Relaxed surfaces of YAlB4 (Pbam)

Miller indices refer to the conventional cell with roughly a = 6.0 Å, b = 11.6 Å, c = 3.6 Å. A slab's termination, or an adsorbate's site, needn't be the most stable one. Unless it was free, the lattice is the bulk crystal's, which may come from another functional.

A (041) slab (20 Al, 80 B and 20 Y atoms), relaxed in r2SCAN:
120
Lattice="5.9524 0 0 0 18.3406 0 0 0 25.3954" pbc="T T F"
B 4.394 3.56 7.846
B 4.535 12.73 7.846
Al 5.194 1.429 7.946
B 0.059 3.58 7.853
B 3.658 8.174 7.928
Al 3.734 10.599 7.946
B 2.917 12.751 7.853
B 5.27 17.345 7.928
Y 5.212 6.125 7.967
Y 3.716 15.296 7.967
B 0.776 8.351 8.134
B 2.2 17.521 8.134
Al 2.165 6.624 8.18
Al 0.811 15.794 8.18
Y 2.224 1.923 8.42
Y 0.752 11.093 8.42
B 5.149 8.814 8.463
B 3.779 17.984 8.463
B 1.304 4.485 8.65
B 2.29 8.933 8.595
B 1.672 13.655 8.65
B 0.686 18.103 8.595
B 3.135 4.445 8.656
B 5.794 13.616 8.656
B 4.258 0.821 9.93
B 4.671 9.991 9.93
B 0.157 0.858 9.96
B 3.656 5.52 9.998
B 2.819 10.028 9.96
B 5.273 14.69 9.998
Al 3.772 7.869 10.141
Al 5.157 17.04 10.141
B 0.807 5.635 10.15
B 2.17 14.806 10.15
Y 5.203 3.376 10.316
Y 3.725 12.547 10.316
Al 2.165 3.846 10.717
B 5.163 6.079 10.698
Y 0.766 8.324 10.727
Al 0.811 13.016 10.717
B 3.766 15.249 10.698
Y 2.21 17.494 10.727
B 2.302 6.194 10.828
B 0.674 15.364 10.828
B 1.264 1.749 10.995
B 3.142 1.713 10.957
B 1.712 10.92 10.995
B 5.787 10.884 10.957
B 4.696 7.222 12.136
B 4.232 16.392 12.136
B 2.812 7.251 12.169
B 0.165 16.421 12.169
B 3.646 2.756 12.288
B 5.283 11.926 12.288
B 0.804 2.874 12.415
Al 3.795 5.126 12.382
B 2.173 12.044 12.415
Al 5.134 14.296 12.382
Y 5.187 0.61 12.475
Y 3.742 9.78 12.475
Y 0.765 5.579 12.92
Y 2.211 14.75 12.92
Al 2.158 1.063 13.014
B 5.149 3.315 12.98
Al 0.819 10.233 13.014
B 3.78 12.485 12.98
B 2.306 3.433 13.108
B 0.67 12.603 13.108
B 5.788 8.108 13.226
B 3.141 17.279 13.226
B 1.72 8.137 13.259
B 1.256 17.307 13.259
B 4.688 4.439 14.4
B 2.81 4.476 14.438
B 0.166 13.646 14.438
B 4.24 13.61 14.4
B 5.278 9.165 14.567
B 3.65 18.335 14.567
B 0.79 0.11 14.697
Al 3.788 2.343 14.678
Y 3.742 7.035 14.669
B 2.187 9.28 14.697
Al 5.141 11.513 14.678
Y 5.186 16.206 14.669
Y 0.749 2.813 15.079
Y 2.227 11.983 15.079
B 5.146 0.553 15.245
B 3.783 9.724 15.245
Al 0.795 7.49 15.254
Al 2.181 16.66 15.254
B 2.297 0.669 15.397
B 5.795 5.331 15.436
B 0.679 9.839 15.397
B 3.134 14.501 15.436
B 1.694 5.368 15.466
B 1.282 14.538 15.466
B 2.818 1.744 16.74
B 4.648 1.704 16.746
B 0.158 10.914 16.74
B 4.281 10.874 16.746
B 5.267 6.426 16.801
B 3.662 15.597 16.801
B 2.173 6.546 16.933
B 0.803 15.716 16.933
Y 3.728 4.266 16.975
Y 5.2 13.436 16.975
Al 5.142 8.735 17.216
Al 3.787 17.906 17.216
B 3.753 7.008 17.262
B 5.176 16.179 17.262
Y 0.74 0.063 17.428
Al 0.758 4.76 17.449
Y 2.236 9.234 17.428
Al 2.218 13.93 17.449
B 1.559 2.629 17.549
B 5.894 2.608 17.543
B 0.682 7.185 17.467
B 1.418 11.799 17.549
B 3.035 11.779 17.543
B 2.294 16.355 17.467

A (211) slab (20 Al, 80 B and 20 Y atoms), relaxed in r2SCAN:
120
Lattice="9.2883 0 0 2.7368 11.7573 0 0 0 25.4059" pbc="T T F"
B 7.953 7.475 7.829
B 4.376 1.511 7.894
B 3.711 5.718 7.877
B 8.154 5.87 7.857
Al 5.982 6.363 7.88
Y 10.655 6.967 7.921
B 7.344 11.685 7.862
B 12.011 11.727 7.922
Al 2.353 0.405 7.965
Y 6.995 1.163 7.997
B 3.32 8.856 8.103
Al 10.71 9.976 8.132
B 8.985 3.066 8.187
Y 2.383 3.456 8.352
B 4.04 7.382 8.444
Y 6.046 9.298 8.415
B 0.386 1.542 8.477
Al 7.053 4.054 8.534
B 9.247 4.704 8.607
B 8.732 8.784 8.647
B 3.664 10.46 8.569
B 5.038 2.86 8.729
B 4.704 4.588 8.688
B 8.422 10.584 8.65
B 5.297 7.143 9.939
B 4.66 11.125 9.949
B 1.64 1.168 9.981
B 10.329 5.227 9.952
B 5.595 5.411 9.975
Al 3.289 5.92 10.048
B 9.385 11.268 10.011
B 9.934 8.448 10.111
Al 11.691 11.74 10.146
B 6.264 2.61 10.225
Y 4.287 0.706 10.344
Y 7.949 6.559 10.303
B 6.972 1.087 10.739
Y 8.94 2.948 10.746
B 10.629 6.935 10.661
Y 3.317 8.85 10.705
Al 7.962 9.53 10.704
Al 4.337 3.629 10.849
B 10.259 10.015 10.814
B 2.023 4.127 10.913
B 6.587 4.304 10.902
B 2.349 2.401 11.005
B 6.019 8.348 10.973
B 5.701 10.175 10.983
B 2.555 6.706 12.117
B 8.182 0.746 12.181
B 2.863 4.976 12.173
B 11.221 10.672 12.156
B 7.604 4.763 12.264
Al 9.854 5.468 12.282
B 6.653 10.822 12.309
B 7.202 8.01 12.391
Al 8.975 11.309 12.394
Y 1.552 0.251 12.503
B 3.54 2.177 12.45
Y 5.227 6.142 12.469
Y 6.217 2.508 12.937
Y 9.892 8.399 12.903
B 4.242 0.639 13.015
B 7.904 6.472 12.956
Al 5.206 9.098 13.012
Al 1.59 3.181 13.124
B 3.84 3.886 13.142
B 7.528 9.584 13.097
B 8.581 3.674 13.233
B 3.262 7.903 13.225
B 2.959 9.735 13.25
B 8.889 1.943 13.289
B 5.425 0.301 14.433
B 9.095 6.248 14.401
B 8.479 10.231 14.423
B 4.856 4.346 14.504
B 9.421 4.523 14.493
Al 7.107 5.021 14.557
B 3.922 10.392 14.592
B 0.815 1.715 14.745
Y 2.504 5.702 14.66
B 4.472 7.563 14.667
Al 6.218 10.877 14.702
Y 10.864 11.557 14.701
Y 3.495 2.091 15.102
Y 7.157 7.944 15.062
B 5.18 6.039 15.181
B 1.509 0.201 15.295
Al 2.489 8.667 15.26
Al 8.155 2.73 15.358
B 5.849 3.238 15.431
B 9.804 7.481 15.425
B 4.796 9.139 15.395
B 6.147 1.506 15.467
B 1.115 3.423 15.454
B 9.521 9.282 15.457
B 6.74 4.062 16.717
B 6.406 5.79 16.677
B 2.197 3.946 16.799
B 5.759 9.823 16.756
B 10.517 9.947 16.837
B 5.449 11.623 16.759
Al 4.39 4.596 16.872
B 1.769 7.108 16.929
B 7.404 1.268 16.962
Y 8.135 11.109 16.991
Y 9.061 5.193 17.054
B 2.459 5.583 17.219
Al 3.47 10.431 17.274
B 10.861 11.551 17.303
Y 4.449 7.486 17.409
Al 9.09 8.244 17.441
Y 0.789 1.682 17.485
Al 5.462 2.287 17.526
B 3.29 2.779 17.549
B 7.733 2.931 17.529
B 7.068 7.138 17.512
B 2.17 8.68 17.484
B 6.836 8.722 17.544
B 3.491 1.174 17.577

A (001) slab (12 Al, 48 B and 12 Y atoms), relaxed in r2SCAN with the first 24 atoms held:
72
Lattice="5.9524 0 0 0 11.5332 0 0 0 24.2128" pbc="T T F"
Al 3.793 1.034 11.215
Y 0.765 1.732 11.215
Y 3.741 4.035 11.215
Al 0.817 4.732 11.215
Al 5.136 6.801 11.215
Y 2.212 7.499 11.215
Y 5.188 9.801 11.215
Al 2.16 10.499 11.215
B 5.155 0.356 12.998
B 2.303 0.538 12.998
B 2.818 2.217 12.998
B 4.696 2.158 12.998
B 5.794 3.549 12.998
B 1.72 3.609 12.998
B 5.279 5.228 12.998
B 2.178 5.411 12.998
B 3.774 6.122 12.998
B 0.673 6.305 12.998
B 4.232 7.925 12.998
B 0.158 7.984 12.998
B 3.134 9.316 12.998
B 1.256 9.375 12.998
B 3.65 10.995 12.998
B 0.798 11.178 12.998
Al 3.8 1.043 7.654
Y 0.77 1.729 7.682
Y 3.746 4.038 7.682
Al 0.823 4.724 7.654
Al 5.129 6.809 7.654
Y 2.206 7.495 7.682
Y 5.182 9.804 7.682
Al 2.153 10.49 7.654
B 5.158 0.359 9.427
B 2.295 0.541 9.447
B 2.812 2.221 9.426
B 4.703 2.171 9.435
B 5.788 3.545 9.426
B 1.727 3.595 9.435
B 5.271 5.225 9.447
B 2.181 5.408 9.427
B 3.771 6.125 9.427
B 0.681 6.308 9.447
B 4.226 7.938 9.435
B 0.164 7.988 9.426
B 3.14 9.312 9.426
B 1.25 9.362 9.435
B 3.657 10.992 9.447
B 0.795 11.174 9.427
Al 3.788 1.033 14.784
Al 0.812 4.733 14.784
Al 5.14 6.8 14.784
Al 2.164 10.5 14.784
Y 0.762 1.737 14.88
Y 3.738 4.03 14.88
Y 2.214 7.503 14.88
Y 5.19 9.797 14.88
B 5.155 0.368 16.404
B 2.305 0.534 16.437
B 2.817 2.216 16.418
B 4.695 2.151 16.433
B 1.719 3.616 16.433
B 5.794 3.55 16.418
B 5.281 5.233 16.437
B 2.179 5.398 16.404
B 3.773 6.135 16.404
B 0.671 6.301 16.437
B 4.233 7.917 16.433
B 0.159 7.983 16.418
B 3.135 9.317 16.418
B 1.257 9.382 16.433
B 3.647 10.999 16.437
B 0.797 11.165 16.404

A (011) slab (12 Al, 48 B and 12 Y atoms), relaxed in r2SCAN:
72
Lattice="5.9524 0 0 0 12.0716 0 0 0 25.1249" pbc="T T F"
B 1.885 9.486 7.746
Y 3.728 2.682 7.901
B 3.102 8.385 7.944
Al 0.819 3.328 8.091
B 3.574 9.966 8.241
B 0.675 10.419 8.258
B 5.051 10.911 8.491
B 2.217 11.113 8.495
Al 5.154 5.359 8.668
Y 2.254 6.115 8.775
B 4.627 0.511 9
B 2.817 0.58 9.027
B 5.755 1.794 9.38
Y 5.179 8.358 9.361
B 1.725 1.853 9.457
Al 2.184 8.939 9.849
B 5.267 3.396 9.921
B 2.17 3.581 9.942
B 3.762 4.268 10.124
B 0.672 4.441 10.208
Al 3.778 11 10.317
Y 0.742 11.671 10.497
B 0.162 6.055 10.646
B 4.225 5.998 10.653
B 1.245 7.359 11.041
B 3.15 7.293 11.079
Y 3.708 1.766 11.229
Al 0.814 2.417 11.432
B 3.662 8.904 11.566
B 0.784 9.103 11.591
B 5.147 9.777 11.786
B 2.293 9.959 11.854
Al 5.127 4.408 12.04
Y 2.216 5.075 12.229
B 4.684 11.503 12.339
B 2.804 11.56 12.36
B 1.707 0.814 12.785
B 5.78 0.757 12.764
Y 5.192 7.241 12.896
Al 2.151 7.909 13.085
B 5.269 2.358 13.271
B 2.171 2.539 13.339
B 3.761 3.214 13.534
B 0.686 3.413 13.559
Al 3.79 9.9 13.693
Y 0.732 10.55 13.896
B 0.174 5.023 14.046
B 4.221 4.958 14.084
B 1.248 6.319 14.472
B 3.138 6.262 14.479
Y 3.718 0.645 14.628
Al 0.802 1.317 14.808
B 3.648 7.876 14.917
B 0.785 8.048 15.001
B 5.146 8.735 15.183
B 2.29 8.921 15.204
Al 5.16 3.377 15.275
B 2.779 10.523 15.745
B 4.701 10.464 15.668
Y 2.203 3.959 15.763
B 5.793 11.737 16.098
B 1.65 11.806 16.125
Y 5.231 6.201 16.35
Al 2.178 6.958 16.457
B 5.194 1.203 16.63
B 2.075 1.406 16.634
B 3.652 1.897 16.867
B 0.598 2.351 16.884
Al 3.795 8.988 17.034
B 0.126 3.932 17.181
Y 0.752 9.634 17.224
B 4.862 2.831 17.379

A (001) slab (24 Al, 96 B and 24 Y atoms), relaxed in r2SCAN:
144
Lattice="11.9048 0 0 5.9524 11.5332 0 0 0 25.9954" pbc="T T F"
Al 3.749 0.895 7.844
Y 3.746 3.978 7.81
Al 12.598 4.817 7.844
Al 5.259 6.716 7.844
Y 14.112 7.555 7.81
Al 14.108 10.638 7.844
Y 12.664 1.756 7.86
Y 5.193 9.777 7.86
B 11.118 0.369 9.444
B 4.711 2.155 9.449
B 13.147 9.379 9.449
B 6.74 11.164 9.444
B 5.149 0.344 9.488
B 2.289 0.522 9.483
B 8.252 0.566 9.486
B 10.624 2.145 9.475
B 2.813 2.219 9.509
B 8.774 2.234 9.492
B 5.801 3.537 9.474
B 11.718 3.543 9.479
B 7.675 3.616 9.515
B 13.632 3.608 9.477
B 5.29 5.2 9.46
B 11.199 5.241 9.498
B 14.09 5.416 9.47
B 3.768 6.118 9.47
B 6.658 6.292 9.498
B 12.567 6.333 9.46
B 4.225 7.925 9.477
B 10.183 7.917 9.515
B 6.139 7.99 9.479
B 12.056 7.996 9.474
B 9.083 9.299 9.492
B 15.044 9.314 9.509
B 7.233 9.388 9.475
B 9.605 10.967 9.486
B 15.568 11.011 9.483
B 12.709 11.189 9.488
B 8.137 5.401 9.558
B 9.721 6.133 9.558
Y 6.711 1.743 11.141
Y 9.685 4.025 11.142
Y 8.172 7.508 11.142
Y 11.146 9.79 11.141
Al 3.794 1.034 11.216
Al 9.75 1.044 11.2
Al 6.76 4.723 11.195
Al 12.719 4.726 11.233
Al 5.138 6.807 11.233
Al 11.097 6.81 11.195
Al 8.107 10.489 11.2
Al 14.063 10.499 11.216
Y 12.665 1.732 11.27
Y 3.734 4.04 11.264
Y 14.124 7.493 11.264
Y 5.192 9.801 11.27
B 5.153 0.356 12.977
B 11.106 0.356 13.018
B 2.298 0.539 13.009
B 8.251 0.539 12.986
B 2.811 2.218 13.013
B 4.695 2.161 12.982
B 8.763 2.218 12.982
B 10.647 2.161 13.013
B 5.788 3.549 13.001
B 11.74 3.549 12.994
B 7.671 3.603 12.987
B 13.624 3.603 13.008
B 5.273 5.225 13.004
B 11.225 5.225 12.991
B 8.131 5.411 12.997
B 14.083 5.411 12.998
B 3.774 6.123 12.998
B 9.727 6.123 12.997
B 6.632 6.308 12.991
B 12.585 6.308 13.004
B 4.233 7.93 13.008
B 10.186 7.93 12.987
B 6.117 7.984 12.994
B 12.069 7.984 13.001
B 9.094 9.316 12.982
B 15.046 9.316 13.013
B 7.21 9.372 13.013
B 13.162 9.372 12.982
B 9.607 10.994 12.986
B 15.559 10.994 13.009
B 6.752 11.178 13.018
B 12.704 11.178 12.977
Y 6.712 1.732 14.725
Y 9.686 4.04 14.731
Y 8.171 7.493 14.731
Y 11.145 9.801 14.725
Al 3.797 1.044 14.796
Al 9.746 1.034 14.78
Al 6.767 4.726 14.762
Al 12.712 4.723 14.801
Al 5.145 6.81 14.801
Al 11.09 6.807 14.762
Al 8.111 10.499 14.78
Al 14.06 10.489 14.796
Y 12.664 1.743 14.854
Y 3.733 4.025 14.853
Y 14.124 7.508 14.853
Y 5.194 9.79 14.854
B 14.089 5.401 16.437
B 3.768 6.133 16.437
B 11.101 0.344 16.508
B 8.242 0.522 16.512
B 2.3 0.566 16.509
B 4.671 2.145 16.52
B 2.822 2.234 16.503
B 8.766 2.219 16.486
B 10.663 2.155 16.547
B 5.766 3.543 16.516
B 11.753 3.537 16.522
B 7.68 3.608 16.518
B 13.627 3.616 16.481
B 5.246 5.241 16.497
B 11.243 5.2 16.536
B 8.137 5.416 16.525
B 9.72 6.118 16.525
B 6.615 6.333 16.536
B 12.611 6.292 16.497
B 4.23 7.917 16.481
B 10.177 7.925 16.518
B 6.104 7.996 16.522
B 12.091 7.99 16.516
B 9.092 9.314 16.486
B 15.036 9.299 16.503
B 7.194 9.379 16.547
B 13.186 9.388 16.52
B 9.615 11.011 16.512
B 15.558 10.967 16.509
B 6.756 11.189 16.508
B 5.165 0.369 16.551
B 12.692 11.164 16.551
Y 6.712 1.756 18.135
Y 11.145 9.777 18.135
Al 9.701 0.895 18.151
Y 9.698 3.978 18.186
Al 6.646 4.817 18.152
Al 11.211 6.716 18.152
Y 8.159 7.555 18.186
Al 8.156 10.638 18.151
